Relaxed structures from a DFT study of these cases:
- a single Ru adatom on α-cristobalite SiO2(101) with 4.9 F per nm²
- a 2-atom Ru cluster on α-cristobalite SiO2(101) with 4.9 F per nm²
- a 3-atom Ru cluster on α-cristobalite SiO2(101) with 4.9 F per nm²
- a 4-atom Ru cluster on α-cristobalite SiO2(101) with 4.9 F per nm²
- a 5-atom Ru cluster on α-cristobalite SiO2(101) with 4.9 F per nm²
- a 6-atom Ru cluster on α-cristobalite SiO2(101) with 4.9 F per nm²

They can include metastable forms and reference structures, such as a clean host or a free molecule. Learned potentials proposed many of the starting structures, and made any amorphous part.

A slab (F8H8O56Ru4Si32, net moment 2 μB), relaxed in r2SCAN+rVV10 with the first 40 atoms held:
108
Lattice="12.8567 0 0 -2.0524 12.6918 0 0 0 26.7" pbc="T T F"
H 7.08 2.814 2
H 3.353 5.987 2
H -0.375 9.16 2
H 8.755 12.333 2
H 1.73 0.184 2.474
H 10.859 3.357 2.474
H 7.132 6.53 2.474
H 3.405 9.703 2.474
O 5.86 1.102 3.332
O 2.133 4.275 3.332
O 11.262 7.448 3.332
O 7.535 10.621 3.332
Si 6.589 2.542 3.355
Si 2.862 5.715 3.355
Si -0.866 8.888 3.355
Si 8.264 12.061 3.355
Si 2.254 0.294 3.843
O 9.267 0.518 3.774
Si 11.383 3.467 3.843
O 5.539 3.691 3.774
Si 7.656 6.64 3.843
O 1.812 6.864 3.774
Si 3.929 9.813 3.843
O 10.941 10.037 3.774
O 0 2.816 3.898
O 9.129 5.989 3.898
O 5.402 9.162 3.898
O 1.675 12.335 3.898
Si 5.232 0.017 4.345
O 2.383 1.84 4.29
Si 1.505 3.19 4.345
O 11.512 5.013 4.29
Si 10.634 6.363 4.345
O 7.785 8.186 4.29
Si 6.907 9.536 4.345
O 4.058 11.359 4.29
O 7.806 2.578 4.414
O 4.078 5.75 4.414
O 0.351 8.923 4.414
O 9.48 12.096 4.414
Si 9.102 1.719 4.845
Si 5.37 4.886 4.845
Si 1.65 8.068 4.836
Si 10.78 11.239 4.849
O 10.405 2.677 4.867
O 6.677 5.845 4.867
O 2.957 9.017 4.868
O -0.774 12.193 4.865
O 5.287 0.66 5.825
O 1.528 3.851 5.81
O 6.941 10.145 5.842
O 10.687 6.969 5.851
O 8.9 1.127 6.331
O 5.132 4.279 6.317
O 1.441 7.486 6.327
O 10.601 10.646 6.341
Si 1.104 3.575 7.34
Si 4.8 0.446 7.353
O 0.366 2.14 7.4
O 9.444 5.252 7.376
Si 10.168 6.69 7.352
O 5.776 8.411 7.427
Si 6.463 9.87 7.356
O 2.019 11.686 7.384
O 11.083 0.656 7.742
O 7.294 3.75 7.726
Si 9.592 1.252 7.789
O 3.826 1.61 7.805
Si 5.792 4.36 7.783
O 0.021 4.713 7.77
O 3.58 6.992 7.791
Si 2.113 7.665 7.781
O 9.12 7.836 7.78
O -0.117 10.179 7.843
Si -1.607 10.802 7.818
O 5.391 10.982 7.799
O 5.963 5.926 8.222
O 2.278 9.21 8.208
O 6.08 0.446 8.348
Si 12.555 1.011 8.324
O 9.677 2.797 8.264
O 2.377 3.727 8.293
Si 8.758 4.111 8.274
Si 5.08 7.258 8.292
Si 1.381 10.548 8.308
O -1.509 12.338 8.278
O 11.385 6.735 8.427
O 7.719 9.958 8.365
O 8.685 0.414 8.828
Si -0.125 5.937 8.787
O 1.147 6.916 8.836
Si 8.991 9.075 8.806
O 10.324 9.966 8.842
Si 5.275 12.244 8.801
O 4.926 3.578 8.88
Si 3.377 2.63 9.044
F 2.146 1.533 9.552
F 12.343 1.533 9.795
F 8.632 4.637 9.761
F 5.018 7.752 9.819
F 1.385 11.025 9.809
F -0.221 5.371 10.28
F 8.742 8.521 10.255
F 5.029 11.717 10.262
Ru 5.206 4.179 11.041
Ru 3.812 5.981 11.133
Ru 2.056 4.588 11.3
Ru 3.48 2.789 11.363

A slab (F8H8O56Ru4Si32, net moment 4 μB), relaxed in r2SCAN+rVV10 with the first 40 atoms held:
108
Lattice="12.8567 0 0 -2.0524 12.6918 0 0 0 26.7" pbc="T T F"
H 7.08 2.814 2
H 3.353 5.987 2
H -0.375 9.16 2
H 8.755 12.333 2
H 1.73 0.184 2.474
H 10.859 3.357 2.474
H 7.132 6.53 2.474
H 3.405 9.703 2.474
O 5.86 1.102 3.332
O 2.133 4.275 3.332
O 11.262 7.448 3.332
O 7.535 10.621 3.332
Si 6.589 2.542 3.355
Si 2.862 5.715 3.355
Si -0.866 8.888 3.355
Si 8.264 12.061 3.355
Si 2.254 0.294 3.843
O 9.267 0.518 3.774
Si 11.383 3.467 3.843
O 5.539 3.691 3.774
Si 7.656 6.64 3.843
O 1.812 6.864 3.774
Si 3.929 9.813 3.843
O 10.941 10.037 3.774
O 0 2.816 3.898
O 9.129 5.989 3.898
O 5.402 9.162 3.898
O 1.675 12.335 3.898
Si 5.232 0.017 4.345
O 2.383 1.84 4.29
Si 1.505 3.19 4.345
O 11.512 5.013 4.29
Si 10.634 6.363 4.345
O 7.785 8.186 4.29
Si 6.907 9.536 4.345
O 4.058 11.359 4.29
O 7.806 2.578 4.414
O 4.078 5.75 4.414
O 0.351 8.923 4.414
O 9.48 12.096 4.414
Si 9.104 1.719 4.848
Si 5.374 4.893 4.843
Si 1.646 8.063 4.844
Si 10.779 11.238 4.845
O 10.409 2.672 4.868
O 6.679 5.846 4.868
O 2.952 9.019 4.866
O -0.774 12.194 4.867
O 5.26 0.663 5.832
O 1.558 3.822 5.822
O 10.678 6.983 5.837
O 6.939 10.157 5.838
O 8.911 1.121 6.335
O 5.155 4.306 6.332
O 1.431 7.47 6.325
O 10.589 10.65 6.334
Si 4.748 0.368 7.33
Si 1.026 3.642 7.331
Si 6.406 9.882 7.335
O 1.959 11.628 7.323
O 0.271 2.214 7.424
O 9.454 5.335 7.442
Si 10.209 6.763 7.37
O 5.665 8.447 7.354
O 0.08 4.865 7.699
O 9.146 7.933 7.737
O 5.35 11.031 7.747
Si 9.538 1.284 7.819
O 3.687 1.493 7.805
O 7.323 3.833 7.755
Si 5.844 4.455 7.788
O 3.528 6.95 7.845
Si 2.056 7.623 7.802
Si -1.641 10.839 7.813
O 11.025 0.656 7.868
O -0.174 10.166 7.888
O 2.243 9.183 8.206
O -1.473 12.404 8.183
Si 12.522 1.031 8.323
O 9.649 2.825 8.259
O 2.31 3.66 8.324
Si 8.794 4.183 8.339
O 5.934 5.998 8.251
Si 5.024 7.321 8.307
Si 1.341 10.508 8.298
O 5.977 0.425 8.373
O 11.438 6.882 8.396
O 7.625 9.943 8.389
O 8.586 0.472 8.837
Si 3.57 2.779 8.757
O 4.924 3.627 8.833
Si 8.954 9.125 8.799
Si 5.215 12.248 8.796
O 1.088 6.925 8.881
O 10.225 10.113 8.854
Si -0.273 5.846 8.976
F 11.254 4.639 9.566
F 12.539 1.483 9.834
F 8.591 4.652 9.827
F 4.992 7.863 9.787
F 1.39 11.055 9.776
F 8.751 8.541 10.242
F 4.981 11.681 10.241
F 3.256 2.307 10.257
Ru -0.242 4.983 11.127
Ru 1.537 6.54 11.055
Ru 1.845 3.974 11.441
Ru 1.478 5.49 13.069

A slab (F8H8O56Ru4Si32, net moment 4 μB), relaxed in r2SCAN+rVV10 with the first 40 atoms held:
108
Lattice="12.8567 0 0 -2.0524 12.6918 0 0 0 26.7" pbc="T T F"
H 7.08 2.814 2
H 3.353 5.987 2
H -0.375 9.16 2
H 8.755 12.333 2
H 1.73 0.184 2.474
H 10.859 3.357 2.474
H 7.132 6.53 2.474
H 3.405 9.703 2.474
O 5.86 1.102 3.332
O 2.133 4.275 3.332
O 11.262 7.448 3.332
O 7.535 10.621 3.332
Si 6.589 2.542 3.355
Si 2.862 5.715 3.355
Si -0.866 8.888 3.355
Si 8.264 12.061 3.355
Si 2.254 0.294 3.843
O 9.267 0.518 3.774
Si 11.383 3.467 3.843
O 5.539 3.691 3.774
Si 7.656 6.64 3.843
O 1.812 6.864 3.774
Si 3.929 9.813 3.843
O 10.941 10.037 3.774
O 0 2.816 3.898
O 9.129 5.989 3.898
O 5.402 9.162 3.898
O 1.675 12.335 3.898
Si 5.232 0.017 4.345
O 2.383 1.84 4.29
Si 1.505 3.19 4.345
O 11.512 5.013 4.29
Si 10.634 6.363 4.345
O 7.785 8.186 4.29
Si 6.907 9.536 4.345
O 4.058 11.359 4.29
O 7.806 2.578 4.414
O 4.078 5.75 4.414
O 0.351 8.923 4.414
O 9.48 12.096 4.414
Si 9.104 1.72 4.848
Si 5.375 4.889 4.842
Si 1.653 8.067 4.838
Si 10.78 11.239 4.841
O 10.409 2.675 4.866
O 6.682 5.838 4.863
O 2.948 9.028 4.865
O -0.775 12.197 4.865
O 5.271 0.667 5.828
O 1.542 3.846 5.82
O 10.66 7.013 5.829
O 6.91 10.106 5.856
O 8.927 1.141 6.344
O 5.179 4.23 6.305
O 1.474 7.464 6.325
O 10.599 10.648 6.327
Si 4.748 0.445 7.335
Si 1.009 3.636 7.322
O 0.235 2.225 7.38
O 9.415 5.395 7.43
Si 10.158 6.824 7.352
Si 6.376 9.945 7.379
O 1.931 11.72 7.378
O 5.504 8.614 7.569
O 3.712 1.62 7.742
Si 5.865 4.515 7.741
O 0.011 4.832 7.729
O 5.426 11.222 7.691
Si 9.56 1.346 7.82
O 7.319 3.807 7.822
Si 2.162 7.674 7.771
O 9.144 7.997 7.782
Si -1.621 10.866 7.798
O 11.021 0.662 7.901
O 3.598 6.97 7.926
O -0.159 10.184 7.876
O 6.032 6.067 8.008
O -1.445 12.437 8.14
O 9.742 2.911 8.181
O 2.268 9.24 8.159
Si 12.529 1.042 8.312
Si 8.799 4.209 8.317
Si 1.347 10.547 8.308
O 5.963 0.524 8.393
O 2.255 3.687 8.351
O 11.424 6.898 8.361
O 7.649 10.052 8.382
Si 5.245 7.372 8.639
Si 3.557 2.851 8.759
O 4.901 3.761 8.839
Si -0.152 6.032 8.794
Si 8.947 9.214 8.829
Si 5.23 12.373 8.79
O 8.563 0.652 8.88
O 1.18 6.952 8.87
O 10.246 10.174 8.851
F 6.57 7.829 9.627
F 12.585 1.521 9.81
F 8.757 4.665 9.823
F 1.382 11.029 9.806
F -0.375 5.445 10.231
Ru 3.562 6.851 10.16
F 5.009 11.749 10.214
F 3.388 2.351 10.251
F 8.855 8.696 10.309
Ru 4.494 4.832 10.989
Ru 5.479 7.2 11.492
Ru 3.865 6.198 12.698

A slab (F8H8O56Ru4Si32, net moment 6 μB), relaxed in r2SCAN+rVV10 with the first 40 atoms held:
108
Lattice="12.8567 0 0 -2.0524 12.6918 0 0 0 26.7" pbc="T T F"
H 7.08 2.814 2
H 3.353 5.987 2
H -0.375 9.16 2
H 8.755 12.333 2
H 1.73 0.184 2.474
H 10.859 3.357 2.474
H 7.132 6.53 2.474
H 3.405 9.703 2.474
O 5.86 1.102 3.332
O 2.133 4.275 3.332
O 11.262 7.448 3.332
O 7.535 10.621 3.332
Si 6.589 2.542 3.355
Si 2.862 5.715 3.355
Si -0.866 8.888 3.355
Si 8.264 12.061 3.355
Si 2.254 0.294 3.843
O 9.267 0.518 3.774
Si 11.383 3.467 3.843
O 5.539 3.691 3.774
Si 7.656 6.64 3.843
O 1.812 6.864 3.774
Si 3.929 9.813 3.843
O 10.941 10.037 3.774
O 0 2.816 3.898
O 9.129 5.989 3.898
O 5.402 9.162 3.898
O 1.675 12.335 3.898
Si 5.232 0.017 4.345
O 2.383 1.84 4.29
Si 1.505 3.19 4.345
O 11.512 5.013 4.29
Si 10.634 6.363 4.345
O 7.785 8.186 4.29
Si 6.907 9.536 4.345
O 4.058 11.359 4.29
O 7.806 2.578 4.414
O 4.078 5.75 4.414
O 0.351 8.923 4.414
O 9.48 12.096 4.414
Si 5.374 4.894 4.839
Si 1.647 8.063 4.848
Si 10.778 11.237 4.842
Si 9.107 1.72 4.852
O 10.41 2.673 4.864
O 6.679 5.845 4.868
O 2.952 9.021 4.864
O -0.774 12.192 4.867
O 5.255 0.643 5.839
O 1.554 3.821 5.83
O 10.678 6.997 5.83
O 6.924 10.145 5.844
O 5.138 4.301 6.321
O 1.44 7.468 6.325
O 10.564 10.64 6.323
O 8.938 1.139 6.35
Si 4.703 0.336 7.32
O 0.201 2.13 7.281
Si 0.926 3.58 7.293
O 9.349 5.291 7.269
Si 10.129 6.712 7.324
O 5.587 8.456 7.345
Si 6.364 9.874 7.333
O 1.916 11.593 7.306
O -0.073 4.755 7.687
O 9.071 7.88 7.709
O 5.341 11.054 7.738
O 3.636 1.476 7.754
O 7.231 3.793 7.837
Si 5.768 4.455 7.799
Si 1.997 7.591 7.838
Si -1.686 10.799 7.811
Si 9.5 1.324 7.861
O 3.478 6.933 7.91
O -0.218 10.137 7.891
O 10.972 0.673 8.006
O 5.888 6 8.244
O -1.534 12.36 8.202
Si 12.51 1.017 8.305
O 9.613 2.877 8.27
Si 8.725 4.214 8.288
Si 4.979 7.327 8.32
O 2.178 9.151 8.252
Si 1.296 10.487 8.303
O 5.901 0.393 8.397
O 2.15 3.546 8.382
O 11.296 6.736 8.419
O 7.574 9.897 8.4
Si 3.489 2.725 8.744
O 8.501 0.53 8.844
O 4.786 3.656 8.809
O 0.997 6.853 8.834
Si 8.902 9.066 8.783
O 10.18 10.045 8.83
Si 5.171 12.255 8.802
Si -0.286 5.826 8.955
F 8.641 4.874 9.71
F -0.138 1.583 9.769
F 5.019 7.873 9.798
F 1.333 11.08 9.763
F 3.22 2.222 10.234
F 8.723 8.475 10.226
F 4.965 11.662 10.239
Ru 1.419 3.933 10.942
Ru -0.697 4.753 10.939
F 10.638 3.616 11.041
Ru 0.129 6.596 12.037
Ru 2.188 5.705 12.121

A slab (F8H8O56Ru4Si32, net moment 4 μB), relaxed in r2SCAN+rVV10 with the first 40 atoms held:
108
Lattice="12.8567 0 0 -2.0524 12.6918 0 0 0 26.7" pbc="T T F"
H 7.08 2.814 2
H 3.353 5.987 2
H -0.375 9.16 2
H 8.755 12.333 2
H 1.73 0.184 2.474
H 10.859 3.357 2.474
H 7.132 6.53 2.474
H 3.405 9.703 2.474
O 5.86 1.102 3.332
O 2.133 4.275 3.332
O 11.262 7.448 3.332
O 7.535 10.621 3.332
Si 6.589 2.542 3.355
Si 2.862 5.715 3.355
Si -0.866 8.888 3.355
Si 8.264 12.061 3.355
Si 2.254 0.294 3.843
O 9.267 0.518 3.774
Si 11.383 3.467 3.843
O 5.539 3.691 3.774
Si 7.656 6.64 3.843
O 1.812 6.864 3.774
Si 3.929 9.813 3.843
O 10.941 10.037 3.774
O 0 2.816 3.898
O 9.129 5.989 3.898
O 5.402 9.162 3.898
O 1.675 12.335 3.898
Si 5.232 0.017 4.345
O 2.383 1.84 4.29
Si 1.505 3.19 4.345
O 11.512 5.013 4.29
Si 10.634 6.363 4.345
O 7.785 8.186 4.29
Si 6.907 9.536 4.345
O 4.058 11.359 4.29
O 7.806 2.578 4.414
O 4.078 5.75 4.414
O 0.351 8.923 4.414
O 9.48 12.096 4.414
Si 9.102 1.721 4.841
Si 5.374 4.889 4.848
Si 1.65 8.065 4.845
Si 10.779 11.238 4.846
O 10.407 2.672 4.867
O 6.679 5.846 4.864
O 2.953 9.021 4.866
O -0.774 12.191 4.867
O 5.279 0.659 5.818
O 1.543 3.813 5.833
O 10.668 6.986 5.837
O 6.93 10.178 5.834
O 8.884 1.129 6.327
O 5.171 4.292 6.33
O 1.458 7.478 6.335
O 10.586 10.643 6.334
Si 4.748 0.441 7.322
O 9.394 5.268 7.339
Si 10.134 6.703 7.331
O 5.695 8.441 7.327
Si 6.426 9.875 7.334
O 0.317 2.148 7.423
Si 1.065 3.582 7.36
O 1.973 11.684 7.383
O 3.76 1.619 7.72
O -0.005 4.74 7.733
O 9.079 7.85 7.75
O 11.045 0.643 7.758
Si 9.571 1.277 7.783
Si 5.786 4.433 7.815
Si 2.086 7.646 7.815
Si -1.64 10.797 7.816
O 5.365 10.996 7.821
O 7.264 3.77 7.864
O 3.555 6.981 7.877
O -0.154 10.169 7.859
O 9.673 2.82 8.241
O 5.966 5.995 8.216
O 2.246 9.206 8.213
O 6.031 0.466 8.314
Si 12.518 1 8.327
Si 8.765 4.145 8.304
Si 5.069 7.321 8.299
Si 1.347 10.535 8.309
O -1.527 12.339 8.264
O 2.293 3.69 8.388
O 11.351 6.762 8.388
O 7.659 9.937 8.371
O 8.645 0.456 8.827
Si -0.183 5.934 8.797
O 1.099 6.905 8.849
Si 8.948 9.069 8.796
O 10.267 9.984 8.834
Si 5.244 12.292 8.756
O 4.803 3.716 8.863
Si 3.36 2.586 8.996
F 2.128 1.526 9.576
F 12.333 1.477 9.817
F 8.767 4.693 9.781
F 5.105 7.878 9.774
F 1.36 11.035 9.807
F -0.388 5.349 10.239
F 8.718 8.507 10.243
F 4.935 11.845 10.266
Ru 4.805 2.861 10.791
Ru 5.476 0.71 11.438
Ru 3.021 1.571 11.652
Ru 4.634 1.807 13.221

A slab (F8H8O56Ru4Si32, net moment 4 μB), relaxed in r2SCAN+rVV10 with the first 40 atoms held:
108
Lattice="12.8567 0 0 -2.0524 12.6918 0 0 0 26.7" pbc="T T F"
H 7.08 2.814 2
H 3.353 5.987 2
H -0.375 9.16 2
H 8.755 12.333 2
H 1.73 0.184 2.474
H 10.859 3.357 2.474
H 7.132 6.53 2.474
H 3.405 9.703 2.474
O 5.86 1.102 3.332
O 2.133 4.275 3.332
O 11.262 7.448 3.332
O 7.535 10.621 3.332
Si 6.589 2.542 3.355
Si 2.862 5.715 3.355
Si -0.866 8.888 3.355
Si 8.264 12.061 3.355
Si 2.254 0.294 3.843
O 9.267 0.518 3.774
Si 11.383 3.467 3.843
O 5.539 3.691 3.774
Si 7.656 6.64 3.843
O 1.812 6.864 3.774
Si 3.929 9.813 3.843
O 10.941 10.037 3.774
O 0 2.816 3.898
O 9.129 5.989 3.898
O 5.402 9.162 3.898
O 1.675 12.335 3.898
Si 5.232 0.017 4.345
O 2.383 1.84 4.29
Si 1.505 3.19 4.345
O 11.512 5.013 4.29
Si 10.634 6.363 4.345
O 7.785 8.186 4.29
Si 6.907 9.536 4.345
O 4.058 11.359 4.29
O 7.806 2.578 4.414
O 4.078 5.75 4.414
O 0.351 8.923 4.414
O 9.48 12.096 4.414
Si 9.104 1.72 4.843
Si 5.374 4.887 4.85
Si 1.651 8.063 4.847
Si 10.779 11.242 4.838
O 10.408 2.675 4.867
O 6.678 5.848 4.864
O 2.955 9.017 4.866
O -0.773 12.189 4.867
O 5.204 0.683 5.81
O 1.559 3.815 5.832
O 10.688 6.997 5.832
O 6.919 10.167 5.842
O 8.934 1.113 6.332
O 5.184 4.281 6.329
O 1.468 7.472 6.34
O 10.558 10.662 6.328
O 2.368 11.334 7.242
Si 4.764 0.252 7.307
Si 1.125 3.477 7.348
O 9.459 5.199 7.263
Si 10.188 6.636 7.321
O 0.498 1.988 7.368
O 5.799 8.397 7.393
Si 6.507 9.844 7.37
O -0.054 10.172 7.608
O 11.111 0.629 7.779
Si 9.626 1.254 7.786
O 7.32 3.731 7.802
Si 5.833 4.377 7.805
O -0.058 4.505 7.777
O 3.62 6.932 7.809
Si 2.112 7.503 7.824
O 9.124 7.74 7.815
Si -1.561 10.737 7.761
O 3.5 1 7.906
O 5.456 10.93 7.943
O 6.12 0.462 8.199
O 6.003 5.932 8.239
Si 1.436 10.415 8.163
Si 12.605 0.93 8.307
O 9.727 2.793 8.251
O 2.353 3.691 8.347
Si 8.81 4.114 8.258
Si 5.116 7.264 8.309
O 7.811 9.922 8.322
O -1.475 12.244 8.332
O 11.428 6.65 8.354
O 2.169 9.013 8.4
O 8.706 0.436 8.835
Si -0.164 5.751 8.789
O 1.185 6.624 8.797
Si 9.054 9.014 8.795
O 10.439 9.837 8.788
Si 5.284 12.295 8.766
O 4.929 3.586 8.851
Si 3.462 3.212 9.452
F 1.265 11.136 9.582
F 8.806 4.711 9.715
F 12.537 1.496 9.776
F 5.075 7.795 9.791
Ru 3.287 0.958 9.929
F -0.396 5.236 10.254
F 8.803 8.544 10.271
F 4.905 11.984 10.295
F 3.26 4.398 10.592
Ru 5.117 0.714 11.303
Ru 3.207 2.43 11.892
Ru 3.274 0.276 12.536

A slab (F8H8O56Ru4Si32, net moment 2 μB), relaxed in r2SCAN+rVV10 with the first 40 atoms held:
108
Lattice="12.8567 0 0 -2.0524 12.6918 0 0 0 26.7" pbc="T T F"
H 7.08 2.814 2
H 3.353 5.987 2
H -0.375 9.16 2
H 8.755 12.333 2
H 1.73 0.184 2.474
H 10.859 3.357 2.474
H 7.132 6.53 2.474
H 3.405 9.703 2.474
O 5.86 1.102 3.332
O 2.133 4.275 3.332
O 11.262 7.448 3.332
O 7.535 10.621 3.332
Si 6.589 2.542 3.355
Si 2.862 5.715 3.355
Si -0.866 8.888 3.355
Si 8.264 12.061 3.355
Si 2.254 0.294 3.843
O 9.267 0.518 3.774
Si 11.383 3.467 3.843
O 5.539 3.691 3.774
Si 7.656 6.64 3.843
O 1.812 6.864 3.774
Si 3.929 9.813 3.843
O 10.941 10.037 3.774
O 0 2.816 3.898
O 9.129 5.989 3.898
O 5.402 9.162 3.898
O 1.675 12.335 3.898
Si 5.232 0.017 4.345
O 2.383 1.84 4.29
Si 1.505 3.19 4.345
O 11.512 5.013 4.29
Si 10.634 6.363 4.345
O 7.785 8.186 4.29
Si 6.907 9.536 4.345
O 4.058 11.359 4.29
O 7.806 2.578 4.414
O 4.078 5.75 4.414
O 0.351 8.923 4.414
O 9.48 12.096 4.414
Si 9.103 1.718 4.848
Si 5.375 4.892 4.85
Si 1.643 8.065 4.837
Si 10.778 11.236 4.848
O 10.409 2.674 4.867
O 6.685 5.839 4.862
O 2.946 9.02 4.866
O -0.775 12.194 4.866
O 5.268 0.653 5.835
O 1.554 3.822 5.832
O 10.674 6.989 5.837
O 6.978 10.184 5.819
O 8.915 1.131 6.341
O 5.188 4.267 6.325
O 1.368 7.485 6.321
O 10.597 10.643 6.341
Si 4.755 0.353 7.333
Si 1.056 3.539 7.335
O 5.83 8.393 7.337
Si 6.467 9.85 7.314
O 1.958 11.613 7.307
O 0.311 2.111 7.355
Si 10.236 6.74 7.368
O 9.567 5.277 7.468
O 3.67 7.02 7.464
Si 2.208 7.614 7.694
O 5.383 10.987 7.718
Si 9.546 1.256 7.826
O 3.713 1.488 7.813
O 7.343 3.849 7.803
Si 5.852 4.484 7.788
O 0.019 4.693 7.781
O 9.181 7.864 7.825
Si -1.621 10.795 7.821
O 11.031 0.62 7.86
O -0.151 10.128 7.868
O 5.954 6.017 8.199
O 2.265 9.155 8.193
O -1.471 12.35 8.232
Si 12.532 0.983 8.312
O 9.675 2.795 8.291
O 11.542 6.858 8.332
Si 1.361 10.481 8.279
O 5.984 0.362 8.381
O 2.3 3.603 8.365
Si 8.821 4.158 8.351
Si 5.034 7.373 8.386
O 7.707 9.987 8.35
O 8.587 0.438 8.835
Si 3.596 2.752 8.807
O 4.939 3.632 8.83
Si -0.073 5.947 8.781
O 1.339 6.772 8.824
Si 8.967 9.111 8.828
Si 5.233 12.189 8.771
O 10.286 10.033 8.871
F 12.542 1.529 9.787
F 8.763 4.658 9.842
F 1.425 11.012 9.761
F 5.007 11.553 10.199
F 3.375 2.272 10.29
F -0.262 5.452 10.259
F 8.702 8.576 10.279
Ru 4.514 8.28 10.419
Ru 3.064 6.501 10.488
Ru 4.699 5.278 11.416
Ru 6.098 6.995 11.398
F 7.211 7.508 12.805

A slab (F8H8O56Ru4Si32, net moment 6 μB), relaxed in r2SCAN+rVV10 with the first 40 atoms held:
108
Lattice="12.8567 0 0 -2.0524 12.6918 0 0 0 26.7" pbc="T T F"
H 7.08 2.814 2
H 3.353 5.987 2
H -0.375 9.16 2
H 8.755 12.333 2
H 1.73 0.184 2.474
H 10.859 3.357 2.474
H 7.132 6.53 2.474
H 3.405 9.703 2.474
O 5.86 1.102 3.332
O 2.133 4.275 3.332
O 11.262 7.448 3.332
O 7.535 10.621 3.332
Si 6.589 2.542 3.355
Si 2.862 5.715 3.355
Si -0.866 8.888 3.355
Si 8.264 12.061 3.355
Si 2.254 0.294 3.843
O 9.267 0.518 3.774
Si 11.383 3.467 3.843
O 5.539 3.691 3.774
Si 7.656 6.64 3.843
O 1.812 6.864 3.774
Si 3.929 9.813 3.843
O 10.941 10.037 3.774
O 0 2.816 3.898
O 9.129 5.989 3.898
O 5.402 9.162 3.898
O 1.675 12.335 3.898
Si 5.232 0.017 4.345
O 2.383 1.84 4.29
Si 1.505 3.19 4.345
O 11.512 5.013 4.29
Si 10.634 6.363 4.345
O 7.785 8.186 4.29
Si 6.907 9.536 4.345
O 4.058 11.359 4.29
O 7.806 2.578 4.414
O 4.078 5.75 4.414
O 0.351 8.923 4.414
O 9.48 12.096 4.414
Si 9.104 1.719 4.847
Si 5.375 4.895 4.843
Si 1.649 8.064 4.842
Si 10.781 11.239 4.842
O 10.408 2.676 4.866
O 6.686 5.839 4.864
O 2.946 9.025 4.864
O -0.776 12.198 4.865
O 5.272 0.66 5.83
O 1.553 3.828 5.83
O 10.655 6.999 5.833
O 6.924 10.136 5.841
O 8.928 1.137 6.343
O 5.166 4.285 6.319
O 1.442 7.467 6.33
O 10.61 10.64 6.329
Si 4.747 0.387 7.328
Si 1.039 3.564 7.329
Si 10.155 6.766 7.347
O 1.967 11.639 7.331
O 0.27 2.148 7.353
O 9.459 5.316 7.426
O 5.591 8.496 7.427
Si 6.395 9.876 7.352
O 0.012 4.741 7.749
O 3.662 6.932 7.704
Si 2.231 7.618 7.738
O 5.39 11.093 7.734
Si 9.55 1.294 7.828
O 3.688 1.527 7.758
O 7.306 3.785 7.776
Si 5.835 4.473 7.777
O 9.119 7.904 7.8
Si -1.61 10.809 7.805
O 11.024 0.637 7.896
O -0.139 10.142 7.872
O 6.021 5.995 8.223
O 2.296 9.174 8.184
O -1.462 12.372 8.198
Si 12.536 0.997 8.31
O 9.7 2.848 8.25
Si 8.774 4.163 8.308
O 11.437 6.85 8.341
O 7.675 10.008 8.345
Si 1.377 10.489 8.285
O 5.966 0.448 8.384
O 2.265 3.611 8.378
Si 5.118 7.348 8.544
Si 3.566 2.758 8.795
O 4.904 3.648 8.821
Si -0.143 5.982 8.751
O 1.211 6.887 8.837
Si 8.942 9.147 8.822
O 10.27 10.065 8.837
Si 5.219 12.283 8.793
O 8.568 0.542 8.86
F 6.298 8.053 9.71
F 12.583 1.527 9.793
F 8.679 4.657 9.807
F 1.421 11.003 9.775
F 3.346 2.187 10.248
F -0.318 5.468 10.235
F 4.992 11.696 10.234
F 8.813 8.629 10.295
Ru 2.333 6.526 10.837
Ru 4.388 7.482 10.77
Ru 5.204 5.441 11.326
Ru 3.165 4.825 12.064
